Relaxed point defects in BeAs2Si3 (Cmc21)

Each is one defect in a periodic cell, named by the atoms that it adds and removes. Nearby atoms may have rearranged, and its site needn't be the most stable one. Unless it was free, the lattice is the bulk crystal's, which may come from another functional.

One interstitial H atom (As16Be8HSi24, charge +1), loosely relaxed in HSE06:
49
Lattice="-7.5677 0 6.2595 -7.5677 0 -6.2595 -5.6758 -9.8155 0" pbc="T T T"
Si -9.478 -4.396 -3.958
As -7.572 -1.026 -3.985
As -11.381 -7.791 -3.885
Si -11.377 -5.519 -3.206
Si -7.591 -5.52 -3.179
Be -13.268 -8.752 -3.139
Be -9.487 -8.738 -3.133
Si -9.458 -2.206 -3.114
Si -5.688 -2.172 -3.115
As -13.326 -8.866 -0.873
Si -11.399 -5.441 -0.854
As -17.087 -8.857 -0.807
As -9.522 -8.854 -0.848
Si -15.18 -5.469 -0.821
Si -7.607 -5.473 -0.823
As -13.25 -2.07 -0.739
As -9.465 -2.075 -0.745
As -5.683 -2.073 -0.745
Si -11.431 -7.651 -0.11
Si -17.065 -4.34 -0.052
Si -13.287 -4.336 -0.057
Si -9.496 -4.343 -0.063
Si -5.722 -4.337 -0.051
Si -18.98 -7.668 0.002
Si -15.176 -7.663 0.004
Si -7.624 -7.67 -0.001
Be -15.139 -1.152 0.01
Be -11.351 -1.155 0.014
Be -7.568 -1.144 -0.003
Be -3.79 -1.144 -0.008
As -11.568 -7.667 2.289
Si -13.297 -4.351 2.3
Si -9.472 -4.387 2.293
Si -5.702 -4.399 2.302
As -7.566 -1.058 2.269
As -3.792 -1.069 2.263
As -11.346 -1.025 2.282
As -15.137 -7.784 2.379
H -9.985 -7.767 2.391
As -7.576 -7.788 2.375
Si -7.597 -5.523 3.084
Si -11.402 -5.421 3.095
Si -9.473 -2.199 3.147
Be -9.346 -8.897 3.238
Be -13.314 -8.836 3.19
Si -5.691 -2.216 3.155
As -13.309 -8.864 5.436
Si -11.399 -5.467 5.451
As -9.466 -2.074 5.516

One interstitial H atom (As16Be8HSi24, atomic moments summing to 0.3 μB), loosely relaxed in HSE06:
49
Lattice="-7.5677 0 6.2595 -7.5677 0 -6.2595 -5.6758 -9.8155 0" pbc="T T T"
Si -9.475 -4.396 -3.956
As -7.58 -1.024 -3.989
As -11.377 -7.789 -3.859
Si -11.374 -5.513 -3.2
Si -7.586 -5.514 -3.17
Be -13.27 -8.752 -3.138
Be -9.478 -8.735 -3.13
Si -9.464 -2.208 -3.113
Si -5.695 -2.173 -3.114
As -13.343 -8.88 -0.9
As -9.517 -8.859 -0.869
Si -11.398 -5.449 -0.864
As -17.086 -8.857 -0.821
Si -15.178 -5.47 -0.82
Si -7.607 -5.473 -0.825
As -13.246 -2.071 -0.737
As -9.464 -2.076 -0.738
As -5.681 -2.072 -0.74
Si -11.444 -7.672 -0.151
Si -9.498 -4.353 -0.064
Si -17.066 -4.344 -0.055
Si -13.279 -4.342 -0.056
Si -18.981 -7.668 0.003
Si -15.179 -7.674 -0.002
Si -7.627 -7.677 -0.008
Si -5.719 -4.339 -0.049
Be -15.137 -1.144 0.007
Be -11.351 -1.148 0.014
Be -7.57 -1.143 0.001
Be -3.786 -1.139 -0.005
As -11.565 -7.649 2.28
Si -13.291 -4.354 2.309
Si -9.477 -4.393 2.298
Si -5.703 -4.4 2.309
As -7.574 -1.054 2.274
As -3.793 -1.063 2.267
As -11.35 -1.024 2.282
As -15.131 -7.782 2.386
H -9.991 -7.78 2.393
As -7.572 -7.788 2.382
Si -7.596 -5.518 3.092
Si -11.402 -5.404 3.124
Si -9.479 -2.208 3.147
Be -9.331 -8.892 3.248
Be -13.303 -8.823 3.192
Si -5.695 -2.213 3.153
As -13.312 -8.861 5.42
Si -11.401 -5.461 5.445
As -9.462 -2.074 5.521

One interstitial H atom (As16Be8HSi24, charge -1), relaxed in HSE06:
49
Lattice="-7.5677 0 6.2595 -7.5677 0 -6.2595 -5.6758 -9.8155 0" pbc="T T T"
Si -9.421 -4.411 -3.968
As -7.532 -1.006 -3.963
As -11.374 -7.797 -3.85
Si -11.324 -5.522 -3.173
Be -9.47 -8.709 -3.078
Si -7.544 -5.534 -3.139
Si -9.422 -2.212 -3.11
Si -5.642 -2.182 -3.116
Be -13.256 -8.724 -3.046
As -17.099 -8.852 -0.873
Si -15.116 -5.4 -0.862
As -9.521 -8.817 -0.816
As -13.42 -8.738 -0.777
Si -11.345 -5.475 -0.806
Si -7.565 -5.447 -0.784
As -13.217 -2.056 -0.727
As -9.421 -2.049 -0.733
As -5.651 -2.048 -0.742
Si -17.008 -4.295 -0.069
Si -18.945 -7.668 0.025
Si -11.452 -7.692 -0.005
Si -7.605 -7.659 0.025
Si -13.226 -4.327 -0.043
Si -9.462 -4.318 -0.037
Si -5.653 -4.316 -0.049
Be -15.112 -1.112 0.019
Be -11.318 -1.113 0.004
Be -3.762 -1.101 0.005
Be -7.528 -1.045 -0.021
Si -15.597 -7.39 0.233
H -16.824 -6.625 0.871
Si -13.225 -4.389 2.324
Si -9.436 -4.371 2.322
Si -5.635 -4.378 2.307
As -11.309 -0.996 2.286
As -7.513 -1.005 2.278
As -3.734 -1.019 2.286
As -11.358 -7.78 2.378
As -7.568 -7.787 2.398
As -15.098 -7.818 2.493
Be -9.475 -8.719 3.125
Si -11.33 -5.515 3.09
Si -7.535 -5.506 3.057
Si -9.421 -2.167 3.147
Be -13.217 -8.737 3.176
Si -5.64 -2.185 3.152
As -13.278 -8.822 5.441
Si -11.337 -5.465 5.45
As -9.45 -2.032 5.518
